Relaxed surfaces of AuFe6Co4Ga (P4/mmm)

Miller indices refer to the conventional cell with roughly a = 4.1 Å, c = 17.6 Å. A slab's termination, or an adsorbate's site, needn't be the most stable one. Unless it was free, the lattice is the bulk crystal's, which may come from another functional.

A (001) slab with H added as an adsorbate (8 Au, 32 Co, 48 Fe, 8 Ga and 1 H atoms, net moment 0.5 μB), relaxed in r2SCAN with the first 90 atoms held:
97
Lattice="5.665 0 0 0 5.665 0 0 0 50.7004" pbc="T T F"
Au 0 0 6.128
Au 2.832 0 6.093
Fe 1.438 1.56 7.721
Fe 4.227 1.56 7.721
Fe 1.438 4.105 7.721
Fe 4.227 4.105 7.721
Fe 2.832 0 9.234
Fe 0 0 9.275
Fe 0 2.832 9.273
Fe 2.832 2.832 9.322
Co 1.412 1.401 10.645
Co 4.253 1.401 10.645
Co 1.412 4.264 10.645
Co 4.253 4.264 10.645
Ga 0 0 12.138
Fe 2.832 0 12.117
Fe 0 2.832 12.114
Ga 2.832 2.832 12.118
Co 1.417 1.418 13.586
Co 4.248 1.418 13.586
Co 1.417 4.246 13.586
Co 4.248 4.246 13.586
Fe 0 0 14.974
Fe 2.832 0 14.974
Fe 0 2.832 14.975
Fe 2.832 2.832 14.974
Co 1.416 1.416 16.367
Co 4.249 1.416 16.367
Co 1.416 4.249 16.367
Co 4.249 4.249 16.367
Ga 0 0 17.82
Fe 2.832 0 17.832
Fe 0 2.832 17.833
Ga 2.832 2.832 17.821
Co 1.416 1.416 19.304
Co 4.249 1.416 19.304
Co 1.416 4.249 19.304
Co 4.249 4.249 19.304
Fe 0 0 20.652
Fe 2.832 0 20.695
Fe 0 2.832 20.695
Fe 2.832 2.832 20.653
Fe 1.416 1.42 22.219
Fe 4.249 1.42 22.219
Fe 1.416 4.245 22.219
Fe 4.249 4.245 22.219
Au 0 0 24.098
Au 2.832 0 24.097
Au 0 2.832 24.104
Au 2.832 2.832 24.102
Fe 1.417 1.413 25.982
Fe 4.248 1.413 25.982
Fe 1.417 4.252 25.982
Fe 4.248 4.252 25.982
Fe 0 0 27.548
Fe 2.832 0 27.506
Fe 0 2.832 27.506
Fe 2.832 2.832 27.549
Co 1.416 1.417 28.897
Co 4.249 1.417 28.897
Co 1.416 4.248 28.897
Co 4.249 4.248 28.897
Ga 0 0 30.38
Fe 2.832 0 30.368
Fe 0 2.832 30.369
Ga 2.832 2.832 30.381
Co 1.416 1.416 31.834
Co 4.249 1.416 31.834
Co 1.416 4.249 31.834
Co 4.249 4.249 31.834
Fe 0 0 33.227
Fe 2.832 0 33.226
Fe 0 2.832 33.227
Fe 2.832 2.832 33.227
Co 1.415 1.414 34.615
Co 4.25 1.414 34.615
Co 1.415 4.251 34.615
Co 4.25 4.251 34.615
Ga 0 0 36.084
Fe 2.832 0 36.087
Fe 0 2.832 36.084
Ga 2.832 2.832 36.063
Co 1.42 1.432 37.556
Co 4.245 1.432 37.556
Co 1.42 4.233 37.556
Co 4.245 4.233 37.556
Fe 0 0 38.879
Fe 2.832 0 38.928
Fe 2.832 2.832 38.928
Fe 0 2.832 38.967
Fe 1.308 1.3 40.475
Fe 4.356 1.299 40.477
Fe 1.308 4.365 40.475
Fe 4.356 4.366 40.477
H 2.869 0 40.723
Au 2.831 2.832 42.021
Au 0 2.832 42.224

A (001) slab with H added as an adsorbate (8 Au, 32 Co, 48 Fe, 8 Ga and 1 H atoms, net moment 0.3 μB), relaxed in r2SCAN with the first 90 atoms held:
97
Lattice="5.665 0 0 0 5.665 0 0 0 50.7004" pbc="T T F"
Au 0 0 6.128
Au 2.832 0 6.093
Fe 1.438 1.56 7.721
Fe 4.227 1.56 7.721
Fe 1.438 4.105 7.721
Fe 4.227 4.105 7.721
Fe 2.832 0 9.234
Fe 0 0 9.275
Fe 0 2.832 9.273
Fe 2.832 2.832 9.322
Co 1.412 1.401 10.645
Co 4.253 1.401 10.645
Co 1.412 4.264 10.645
Co 4.253 4.264 10.645
Ga 0 0 12.138
Fe 2.832 0 12.117
Fe 0 2.832 12.114
Ga 2.832 2.832 12.118
Co 1.417 1.418 13.586
Co 4.248 1.418 13.586
Co 1.417 4.246 13.586
Co 4.248 4.246 13.586
Fe 0 0 14.974
Fe 2.832 0 14.974
Fe 0 2.832 14.975
Fe 2.832 2.832 14.974
Co 1.416 1.416 16.367
Co 4.249 1.416 16.367
Co 1.416 4.249 16.367
Co 4.249 4.249 16.367
Ga 0 0 17.82
Fe 2.832 0 17.832
Fe 0 2.832 17.833
Ga 2.832 2.832 17.821
Co 1.416 1.416 19.304
Co 4.249 1.416 19.304
Co 1.416 4.249 19.304
Co 4.249 4.249 19.304
Fe 0 0 20.652
Fe 2.832 0 20.695
Fe 0 2.832 20.695
Fe 2.832 2.832 20.653
Fe 1.416 1.42 22.219
Fe 4.249 1.42 22.219
Fe 1.416 4.245 22.219
Fe 4.249 4.245 22.219
Au 0 0 24.098
Au 2.832 0 24.097
Au 0 2.832 24.104
Au 2.832 2.832 24.102
Fe 1.417 1.413 25.982
Fe 4.248 1.413 25.982
Fe 1.417 4.252 25.982
Fe 4.248 4.252 25.982
Fe 0 0 27.548
Fe 2.832 0 27.506
Fe 0 2.832 27.506
Fe 2.832 2.832 27.549
Co 1.416 1.417 28.897
Co 4.249 1.417 28.897
Co 1.416 4.248 28.897
Co 4.249 4.248 28.897
Ga 0 0 30.38
Fe 2.832 0 30.368
Fe 0 2.832 30.369
Ga 2.832 2.832 30.381
Co 1.416 1.416 31.834
Co 4.249 1.416 31.834
Co 1.416 4.249 31.834
Co 4.249 4.249 31.834
Fe 0 0 33.227
Fe 2.832 0 33.226
Fe 0 2.832 33.227
Fe 2.832 2.832 33.227
Co 1.415 1.414 34.615
Co 4.25 1.414 34.615
Co 1.415 4.251 34.615
Co 4.25 4.251 34.615
Ga 0 0 36.084
Fe 2.832 0 36.087
Fe 0 2.832 36.084
Ga 2.832 2.832 36.063
Co 1.42 1.432 37.556
Co 4.245 1.432 37.556
Co 1.42 4.233 37.556
Co 4.245 4.233 37.556
Fe 0 0 38.879
Fe 2.832 0 38.928
Fe 2.832 2.832 38.928
Fe 0 2.832 38.967
Fe 1.399 1.274 40.461
Fe 4.255 1.252 40.496
Fe 1.399 4.391 40.461
Fe 4.255 4.413 40.496
H 4.242 0 41.645
Au 0.003 2.832 42.088
Au 2.82 2.832 42.067

A (001) slab (8 Au, 32 Co, 48 Fe and 8 Ga atoms), relaxed in r2SCAN with the first 90 atoms held:
96
Lattice="5.665 0 0 0 5.665 0 0 0 50.7004" pbc="T T F"
Au 0 0 6.128
Au 2.832 0 6.093
Fe 1.438 1.56 7.721
Fe 4.227 1.56 7.721
Fe 1.438 4.105 7.721
Fe 4.227 4.105 7.721
Fe 2.832 0 9.234
Fe 0 0 9.275
Fe 0 2.832 9.273
Fe 2.832 2.832 9.322
Co 1.412 1.401 10.645
Co 4.253 1.401 10.645
Co 1.412 4.264 10.645
Co 4.253 4.264 10.645
Ga 0 0 12.138
Fe 2.832 0 12.117
Fe 0 2.832 12.114
Ga 2.832 2.832 12.118
Co 1.417 1.418 13.586
Co 4.248 1.418 13.586
Co 1.417 4.246 13.586
Co 4.248 4.246 13.586
Fe 0 0 14.974
Fe 2.832 0 14.974
Fe 0 2.832 14.975
Fe 2.832 2.832 14.974
Co 1.416 1.416 16.367
Co 4.249 1.416 16.367
Co 1.416 4.249 16.367
Co 4.249 4.249 16.367
Ga 0 0 17.82
Fe 2.832 0 17.832
Fe 0 2.832 17.833
Ga 2.832 2.832 17.821
Co 1.416 1.416 19.304
Co 4.249 1.416 19.304
Co 1.416 4.249 19.304
Co 4.249 4.249 19.304
Fe 0 0 20.652
Fe 2.832 0 20.695
Fe 0 2.832 20.695
Fe 2.832 2.832 20.653
Fe 1.416 1.42 22.219
Fe 4.249 1.42 22.219
Fe 1.416 4.245 22.219
Fe 4.249 4.245 22.219
Au 0 0 24.098
Au 2.832 0 24.097
Au 0 2.832 24.104
Au 2.832 2.832 24.102
Fe 1.417 1.413 25.982
Fe 4.248 1.413 25.982
Fe 1.417 4.252 25.982
Fe 4.248 4.252 25.982
Fe 0 0 27.548
Fe 2.832 0 27.506
Fe 0 2.832 27.506
Fe 2.832 2.832 27.549
Co 1.416 1.417 28.897
Co 4.249 1.417 28.897
Co 1.416 4.248 28.897
Co 4.249 4.248 28.897
Ga 0 0 30.38
Fe 2.832 0 30.368
Fe 0 2.832 30.369
Ga 2.832 2.832 30.381
Co 1.416 1.416 31.834
Co 4.249 1.416 31.834
Co 1.416 4.249 31.834
Co 4.249 4.249 31.834
Fe 0 0 33.227
Fe 2.832 0 33.226
Fe 0 2.832 33.227
Fe 2.832 2.832 33.227
Co 1.415 1.414 34.615
Co 4.25 1.414 34.615
Co 1.415 4.251 34.615
Co 4.25 4.251 34.615
Ga 0 0 36.084
Fe 2.832 0 36.087
Fe 0 2.832 36.084
Ga 2.832 2.832 36.063
Co 1.42 1.432 37.556
Co 4.245 1.432 37.556
Co 1.42 4.233 37.556
Co 4.245 4.233 37.556
Fe 0 0 38.879
Fe 2.832 0 38.928
Fe 2.832 2.832 38.928
Fe 0 2.832 38.967
Fe 1.365 1.294 40.469
Fe 4.299 1.292 40.47
Fe 1.365 4.371 40.469
Fe 4.299 4.373 40.47
Au 2.832 2.832 42.06
Au 0 2.832 42.157

A (001) slab with N added as an adsorbate (8 Au, 32 Co, 48 Fe, 8 Ga and 1 N atoms, net moment 0.2 μB), relaxed in r2SCAN with the first 90 atoms held:
97
Lattice="5.665 0 0 0 5.665 0 0 0 50.7004" pbc="T T F"
Au 0 0 6.128
Au 2.832 0 6.093
Fe 1.438 1.56 7.721
Fe 4.227 1.56 7.721
Fe 1.438 4.105 7.721
Fe 4.227 4.105 7.721
Fe 2.832 0 9.234
Fe 0 0 9.275
Fe 0 2.832 9.273
Fe 2.832 2.832 9.322
Co 1.412 1.401 10.645
Co 4.253 1.401 10.645
Co 1.412 4.264 10.645
Co 4.253 4.264 10.645
Ga 0 0 12.138
Fe 2.832 0 12.117
Fe 0 2.832 12.114
Ga 2.832 2.832 12.118
Co 1.417 1.418 13.586
Co 4.248 1.418 13.586
Co 1.417 4.246 13.586
Co 4.248 4.246 13.586
Fe 0 0 14.974
Fe 2.832 0 14.974
Fe 0 2.832 14.975
Fe 2.832 2.832 14.974
Co 1.416 1.416 16.367
Co 4.249 1.416 16.367
Co 1.416 4.249 16.367
Co 4.249 4.249 16.367
Ga 0 0 17.82
Fe 2.832 0 17.832
Fe 0 2.832 17.833
Ga 2.832 2.832 17.821
Co 1.416 1.416 19.304
Co 4.249 1.416 19.304
Co 1.416 4.249 19.304
Co 4.249 4.249 19.304
Fe 0 0 20.652
Fe 2.832 0 20.695
Fe 0 2.832 20.695
Fe 2.832 2.832 20.653
Fe 1.416 1.42 22.219
Fe 4.249 1.42 22.219
Fe 1.416 4.245 22.219
Fe 4.249 4.245 22.219
Au 0 0 24.098
Au 2.832 0 24.097
Au 0 2.832 24.104
Au 2.832 2.832 24.102
Fe 1.417 1.413 25.982
Fe 4.248 1.413 25.982
Fe 1.417 4.252 25.982
Fe 4.248 4.252 25.982
Fe 0 0 27.548
Fe 2.832 0 27.506
Fe 0 2.832 27.506
Fe 2.832 2.832 27.549
Co 1.416 1.417 28.897
Co 4.249 1.417 28.897
Co 1.416 4.248 28.897
Co 4.249 4.248 28.897
Ga 0 0 30.38
Fe 2.832 0 30.368
Fe 0 2.832 30.369
Ga 2.832 2.832 30.381
Co 1.416 1.416 31.834
Co 4.249 1.416 31.834
Co 1.416 4.249 31.834
Co 4.249 4.249 31.834
Fe 0 0 33.227
Fe 2.832 0 33.226
Fe 0 2.832 33.227
Fe 2.832 2.832 33.227
Co 1.415 1.414 34.615
Co 4.25 1.414 34.615
Co 1.415 4.251 34.615
Co 4.25 4.251 34.615
Ga 0 0 36.084
Fe 2.832 0 36.087
Fe 0 2.832 36.084
Ga 2.832 2.832 36.063
Co 1.42 1.432 37.556
Co 4.245 1.432 37.556
Co 1.42 4.233 37.556
Co 4.245 4.233 37.556
Fe 0 0 38.879
Fe 2.832 0 38.928
Fe 2.832 2.832 38.928
Fe 0 2.832 38.967
Fe 1.347 1.359 40.492
Fe 4.318 1.359 40.492
Fe 1.347 4.306 40.492
Fe 4.318 4.306 40.492
N 0 -0.001 40.885
Au 2.832 2.832 42.102
Au 0 2.832 42.319

A (001) slab (8 Au, 32 Co, 48 Fe and 8 Ga atoms), relaxed in r2SCAN with the first 90 atoms held:
96
Lattice="5.665 0 0 0 5.665 0 0 0 50.7004" pbc="T T F"
Au 0 0 6.128
Au 2.832 0 6.093
Fe 1.438 1.56 7.721
Fe 4.227 1.56 7.721
Fe 1.438 4.105 7.721
Fe 4.227 4.105 7.721
Fe 2.832 0 9.234
Fe 0 0 9.275
Fe 0 2.832 9.273
Fe 2.832 2.832 9.322
Co 1.412 1.401 10.645
Co 4.253 1.401 10.645
Co 1.412 4.264 10.645
Co 4.253 4.264 10.645
Ga 0 0 12.138
Fe 2.832 0 12.117
Fe 0 2.832 12.114
Ga 2.832 2.832 12.118
Co 1.417 1.418 13.586
Co 4.248 1.418 13.586
Co 1.417 4.246 13.586
Co 4.248 4.246 13.586
Fe 0 0 14.974
Fe 2.832 0 14.974
Fe 0 2.832 14.975
Fe 2.832 2.832 14.974
Co 1.416 1.416 16.367
Co 4.249 1.416 16.367
Co 1.416 4.249 16.367
Co 4.249 4.249 16.367
Ga 0 0 17.82
Fe 2.832 0 17.832
Fe 0 2.832 17.833
Ga 2.832 2.832 17.821
Co 1.416 1.416 19.304
Co 4.249 1.416 19.304
Co 1.416 4.249 19.304
Co 4.249 4.249 19.304
Fe 0 0 20.652
Fe 2.832 0 20.695
Fe 0 2.832 20.695
Fe 2.832 2.832 20.653
Fe 1.416 1.42 22.219
Fe 4.249 1.42 22.219
Fe 1.416 4.245 22.219
Fe 4.249 4.245 22.219
Au 0 0 24.098
Au 2.832 0 24.097
Au 0 2.832 24.104
Au 2.832 2.832 24.102
Fe 1.417 1.413 25.982
Fe 4.248 1.413 25.982
Fe 1.417 4.252 25.982
Fe 4.248 4.252 25.982
Fe 0 0 27.548
Fe 2.832 0 27.506
Fe 0 2.832 27.506
Fe 2.832 2.832 27.549
Co 1.416 1.417 28.897
Co 4.249 1.417 28.897
Co 1.416 4.248 28.897
Co 4.249 4.248 28.897
Ga 0 0 30.38
Fe 2.832 0 30.368
Fe 0 2.832 30.369
Ga 2.832 2.832 30.381
Co 1.416 1.416 31.834
Co 4.249 1.416 31.834
Co 1.416 4.249 31.834
Co 4.249 4.249 31.834
Fe 0 0 33.227
Fe 2.832 0 33.226
Fe 0 2.832 33.227
Fe 2.832 2.832 33.227
Co 1.415 1.414 34.615
Co 4.25 1.414 34.615
Co 1.415 4.251 34.615
Co 4.25 4.251 34.615
Ga 0 0 36.084
Fe 2.832 0 36.087
Fe 0 2.832 36.084
Ga 2.832 2.832 36.063
Co 1.42 1.432 37.556
Co 4.245 1.432 37.556
Co 1.42 4.233 37.556
Co 4.245 4.233 37.556
Fe 0 0 38.879
Fe 2.832 0 38.928
Fe 2.832 2.832 38.928
Fe 0 2.832 38.967
Fe 1.417 1.424 40.426
Fe 4.247 1.424 40.426
Fe 1.418 4.241 40.425
Fe 4.247 4.241 40.425
Au 0 2.832 42.192
Au 2.832 2.832 42.193

A (001) slab with H added as an adsorbate (8 Au, 32 Co, 48 Fe, 8 Ga and 1 H atoms, net moment 0.3 μB), relaxed in r2SCAN with the first 90 atoms held:
97
Lattice="5.665 0 0 0 5.665 0 0 0 50.7004" pbc="T T F"
Au 0 0 6.128
Au 2.832 0 6.093
Fe 1.438 1.56 7.721
Fe 4.227 1.56 7.721
Fe 1.438 4.105 7.721
Fe 4.227 4.105 7.721
Fe 2.832 0 9.234
Fe 0 0 9.275
Fe 0 2.832 9.273
Fe 2.832 2.832 9.322
Co 1.412 1.401 10.645
Co 4.253 1.401 10.645
Co 1.412 4.264 10.645
Co 4.253 4.264 10.645
Ga 0 0 12.138
Fe 2.832 0 12.117
Fe 0 2.832 12.114
Ga 2.832 2.832 12.118
Co 1.417 1.418 13.586
Co 4.248 1.418 13.586
Co 1.417 4.246 13.586
Co 4.248 4.246 13.586
Fe 0 0 14.974
Fe 2.832 0 14.974
Fe 0 2.832 14.975
Fe 2.832 2.832 14.974
Co 1.416 1.416 16.367
Co 4.249 1.416 16.367
Co 1.416 4.249 16.367
Co 4.249 4.249 16.367
Ga 0 0 17.82
Fe 2.832 0 17.832
Fe 0 2.832 17.833
Ga 2.832 2.832 17.821
Co 1.416 1.416 19.304
Co 4.249 1.416 19.304
Co 1.416 4.249 19.304
Co 4.249 4.249 19.304
Fe 0 0 20.652
Fe 2.832 0 20.695
Fe 0 2.832 20.695
Fe 2.832 2.832 20.653
Fe 1.416 1.42 22.219
Fe 4.249 1.42 22.219
Fe 1.416 4.245 22.219
Fe 4.249 4.245 22.219
Au 0 0 24.098
Au 2.832 0 24.097
Au 0 2.832 24.104
Au 2.832 2.832 24.102
Fe 1.417 1.413 25.982
Fe 4.248 1.413 25.982
Fe 1.417 4.252 25.982
Fe 4.248 4.252 25.982
Fe 0 0 27.548
Fe 2.832 0 27.506
Fe 0 2.832 27.506
Fe 2.832 2.832 27.549
Co 1.416 1.417 28.897
Co 4.249 1.417 28.897
Co 1.416 4.248 28.897
Co 4.249 4.248 28.897
Ga 0 0 30.38
Fe 2.832 0 30.368
Fe 0 2.832 30.369
Ga 2.832 2.832 30.381
Co 1.416 1.416 31.834
Co 4.249 1.416 31.834
Co 1.416 4.249 31.834
Co 4.249 4.249 31.834
Fe 0 0 33.227
Fe 2.832 0 33.226
Fe 0 2.832 33.227
Fe 2.832 2.832 33.227
Co 1.415 1.414 34.615
Co 4.25 1.414 34.615
Co 1.415 4.251 34.615
Co 4.25 4.251 34.615
Ga 0 0 36.084
Fe 2.832 0 36.087
Fe 0 2.832 36.084
Ga 2.832 2.832 36.063
Co 1.42 1.432 37.556
Co 4.245 1.432 37.556
Co 1.42 4.233 37.556
Co 4.245 4.233 37.556
Fe 0 0 38.879
Fe 2.832 0 38.928
Fe 2.832 2.832 38.928
Fe 0 2.832 38.967
Fe 1.402 1.446 40.426
Fe 4.264 1.448 40.426
Fe 1.402 4.219 40.426
Fe 4.264 4.217 40.426
H 2.821 0 40.696
Au 0.001 2.832 42.208
Au 2.832 2.832 42.211

A (001) slab with H added as an adsorbate (8 Au, 32 Co, 48 Fe, 8 Ga and 1 H atoms, net moment 0.3 μB), relaxed in r2SCAN with the first 90 atoms held:
97
Lattice="5.665 0 0 0 5.665 0 0 0 50.7004" pbc="T T F"
Au 0 0 6.128
Au 2.832 0 6.093
Fe 1.438 1.56 7.721
Fe 4.227 1.56 7.721
Fe 1.438 4.105 7.721
Fe 4.227 4.105 7.721
Fe 2.832 0 9.234
Fe 0 0 9.275
Fe 0 2.832 9.273
Fe 2.832 2.832 9.322
Co 1.412 1.401 10.645
Co 4.253 1.401 10.645
Co 1.412 4.264 10.645
Co 4.253 4.264 10.645
Ga 0 0 12.138
Fe 2.832 0 12.117
Fe 0 2.832 12.114
Ga 2.832 2.832 12.118
Co 1.417 1.418 13.586
Co 4.248 1.418 13.586
Co 1.417 4.246 13.586
Co 4.248 4.246 13.586
Fe 0 0 14.974
Fe 2.832 0 14.974
Fe 0 2.832 14.975
Fe 2.832 2.832 14.974
Co 1.416 1.416 16.367
Co 4.249 1.416 16.367
Co 1.416 4.249 16.367
Co 4.249 4.249 16.367
Ga 0 0 17.82
Fe 2.832 0 17.832
Fe 0 2.832 17.833
Ga 2.832 2.832 17.821
Co 1.416 1.416 19.304
Co 4.249 1.416 19.304
Co 1.416 4.249 19.304
Co 4.249 4.249 19.304
Fe 0 0 20.652
Fe 2.832 0 20.695
Fe 0 2.832 20.695
Fe 2.832 2.832 20.653
Fe 1.416 1.42 22.219
Fe 4.249 1.42 22.219
Fe 1.416 4.245 22.219
Fe 4.249 4.245 22.219
Au 0 0 24.098
Au 2.832 0 24.097
Au 0 2.832 24.104
Au 2.832 2.832 24.102
Fe 1.417 1.413 25.982
Fe 4.248 1.413 25.982
Fe 1.417 4.252 25.982
Fe 4.248 4.252 25.982
Fe 0 0 27.548
Fe 2.832 0 27.506
Fe 0 2.832 27.506
Fe 2.832 2.832 27.549
Co 1.416 1.417 28.897
Co 4.249 1.417 28.897
Co 1.416 4.248 28.897
Co 4.249 4.248 28.897
Ga 0 0 30.38
Fe 2.832 0 30.368
Fe 0 2.832 30.369
Ga 2.832 2.832 30.381
Co 1.416 1.416 31.834
Co 4.249 1.416 31.834
Co 1.416 4.249 31.834
Co 4.249 4.249 31.834
Fe 0 0 33.227
Fe 2.832 0 33.226
Fe 0 2.832 33.227
Fe 2.832 2.832 33.227
Co 1.415 1.414 34.615
Co 4.25 1.414 34.615
Co 1.415 4.251 34.615
Co 4.25 4.251 34.615
Ga 0 0 36.084
Fe 2.832 0 36.087
Fe 0 2.832 36.084
Ga 2.832 2.832 36.063
Co 1.42 1.432 37.556
Co 4.245 1.432 37.556
Co 1.42 4.233 37.556
Co 4.245 4.233 37.556
Fe 0 0 38.879
Fe 2.832 0 38.928
Fe 2.832 2.832 38.928
Fe 0 2.832 38.967
Fe 1.409 1.454 40.404
Fe 1.409 4.211 40.404
Fe 4.248 1.275 40.496
Fe 4.248 4.39 40.497
H 4.233 0 41.62
Au 2.829 2.833 42.155
Au 5.66 2.832 42.159

A (001) slab with H added as an adsorbate (8 Au, 32 Co, 48 Fe, 8 Ga and 1 H atoms, net moment 0.3 μB), relaxed in r2SCAN with the first 90 atoms held:
97
Lattice="5.665 0 0 0 5.665 0 0 0 50.7004" pbc="T T F"
Au 0 0 6.128
Au 2.832 0 6.093
Fe 1.438 1.56 7.721
Fe 4.227 1.56 7.721
Fe 1.438 4.105 7.721
Fe 4.227 4.105 7.721
Fe 2.832 0 9.234
Fe 0 0 9.275
Fe 0 2.832 9.273
Fe 2.832 2.832 9.322
Co 1.412 1.401 10.645
Co 4.253 1.401 10.645
Co 1.412 4.264 10.645
Co 4.253 4.264 10.645
Ga 0 0 12.138
Fe 2.832 0 12.117
Fe 0 2.832 12.114
Ga 2.832 2.832 12.118
Co 1.417 1.418 13.586
Co 4.248 1.418 13.586
Co 1.417 4.246 13.586
Co 4.248 4.246 13.586
Fe 0 0 14.974
Fe 2.832 0 14.974
Fe 0 2.832 14.975
Fe 2.832 2.832 14.974
Co 1.416 1.416 16.367
Co 4.249 1.416 16.367
Co 1.416 4.249 16.367
Co 4.249 4.249 16.367
Ga 0 0 17.82
Fe 2.832 0 17.832
Fe 0 2.832 17.833
Ga 2.832 2.832 17.821
Co 1.416 1.416 19.304
Co 4.249 1.416 19.304
Co 1.416 4.249 19.304
Co 4.249 4.249 19.304
Fe 0 0 20.652
Fe 2.832 0 20.695
Fe 0 2.832 20.695
Fe 2.832 2.832 20.653
Fe 1.416 1.42 22.219
Fe 4.249 1.42 22.219
Fe 1.416 4.245 22.219
Fe 4.249 4.245 22.219
Au 0 0 24.098
Au 2.832 0 24.097
Au 0 2.832 24.104
Au 2.832 2.832 24.102
Fe 1.417 1.413 25.982
Fe 4.248 1.413 25.982
Fe 1.417 4.252 25.982
Fe 4.248 4.252 25.982
Fe 0 0 27.548
Fe 2.832 0 27.506
Fe 0 2.832 27.506
Fe 2.832 2.832 27.549
Co 1.416 1.417 28.897
Co 4.249 1.417 28.897
Co 1.416 4.248 28.897
Co 4.249 4.248 28.897
Ga 0 0 30.38
Fe 2.832 0 30.368
Fe 0 2.832 30.369
Ga 2.832 2.832 30.381
Co 1.416 1.416 31.834
Co 4.249 1.416 31.834
Co 1.416 4.249 31.834
Co 4.249 4.249 31.834
Fe 0 0 33.227
Fe 2.832 0 33.226
Fe 0 2.832 33.227
Fe 2.832 2.832 33.227
Co 1.415 1.414 34.615
Co 4.25 1.414 34.615
Co 1.415 4.251 34.615
Co 4.25 4.251 34.615
Ga 0 0 36.084
Fe 2.832 0 36.087
Fe 0 2.832 36.084
Ga 2.832 2.832 36.063
Co 1.42 1.432 37.556
Co 4.245 1.432 37.556
Co 1.42 4.233 37.556
Co 4.245 4.233 37.556
Fe 0 0 38.879
Fe 2.832 0 38.928
Fe 2.832 2.832 38.928
Fe 0 2.832 38.967
Fe 1.434 1.444 40.425
Fe 4.231 1.444 40.425
Fe 1.434 4.221 40.425
Fe 4.231 4.221 40.425
H 0 0 40.657
Au 0 2.832 42.202
Au 2.832 2.832 42.209

A (001) slab (8 Au, 32 Co, 48 Fe and 8 Ga atoms, net moment 0.1 μB), relaxed in r2SCAN with the first 90 atoms held:
96
Lattice="5.665 0 0 0 5.665 0 0 0 50.7004" pbc="T T F"
Au 0 0 6.128
Au 2.832 0 6.093
Fe 1.438 1.56 7.721
Fe 4.227 1.56 7.721
Fe 1.438 4.105 7.721
Fe 4.227 4.105 7.721
Fe 2.832 0 9.234
Fe 0 0 9.275
Fe 0 2.832 9.273
Fe 2.832 2.832 9.322
Co 1.412 1.401 10.645
Co 4.253 1.401 10.645
Co 1.412 4.264 10.645
Co 4.253 4.264 10.645
Ga 0 0 12.138
Fe 2.832 0 12.117
Fe 0 2.832 12.114
Ga 2.832 2.832 12.118
Co 1.417 1.418 13.586
Co 4.248 1.418 13.586
Co 1.417 4.246 13.586
Co 4.248 4.246 13.586
Fe 0 0 14.974
Fe 2.832 0 14.974
Fe 0 2.832 14.975
Fe 2.832 2.832 14.974
Co 1.416 1.416 16.367
Co 4.249 1.416 16.367
Co 1.416 4.249 16.367
Co 4.249 4.249 16.367
Ga 0 0 17.82
Fe 2.832 0 17.832
Fe 0 2.832 17.833
Ga 2.832 2.832 17.821
Co 1.416 1.416 19.304
Co 4.249 1.416 19.304
Co 1.416 4.249 19.304
Co 4.249 4.249 19.304
Fe 0 0 20.652
Fe 2.832 0 20.695
Fe 0 2.832 20.695
Fe 2.832 2.832 20.653
Fe 1.416 1.42 22.219
Fe 4.249 1.42 22.219
Fe 1.416 4.245 22.219
Fe 4.249 4.245 22.219
Au 0 0 24.098
Au 2.832 0 24.097
Au 0 2.832 24.104
Au 2.832 2.832 24.102
Fe 1.417 1.413 25.982
Fe 4.248 1.413 25.982
Fe 1.417 4.252 25.982
Fe 4.248 4.252 25.982
Fe 0 0 27.548
Fe 2.832 0 27.506
Fe 0 2.832 27.506
Fe 2.832 2.832 27.549
Co 1.416 1.417 28.897
Co 4.249 1.417 28.897
Co 1.416 4.248 28.897
Co 4.249 4.248 28.897
Ga 0 0 30.38
Fe 2.832 0 30.368
Fe 0 2.832 30.369
Ga 2.832 2.832 30.381
Co 1.416 1.416 31.834
Co 4.249 1.416 31.834
Co 1.416 4.249 31.834
Co 4.249 4.249 31.834
Fe 0 0 33.227
Fe 2.832 0 33.226
Fe 0 2.832 33.227
Fe 2.832 2.832 33.227
Co 1.415 1.414 34.615
Co 4.25 1.414 34.615
Co 1.415 4.251 34.615
Co 4.25 4.251 34.615
Ga 0 0 36.084
Fe 2.832 0 36.087
Fe 0 2.832 36.084
Ga 2.832 2.832 36.063
Co 1.42 1.432 37.556
Co 4.245 1.432 37.556
Co 1.42 4.233 37.556
Co 4.245 4.233 37.556
Fe 0 0 38.879
Fe 2.832 0 38.928
Fe 2.832 2.832 38.928
Fe 0 2.832 38.967
Fe 1.411 1.431 40.415
Fe 1.411 4.234 40.415
Fe 4.252 1.276 40.486
Fe 4.253 4.389 40.486
Au 2.845 2.833 42.144
Au 5.653 2.832 42.157
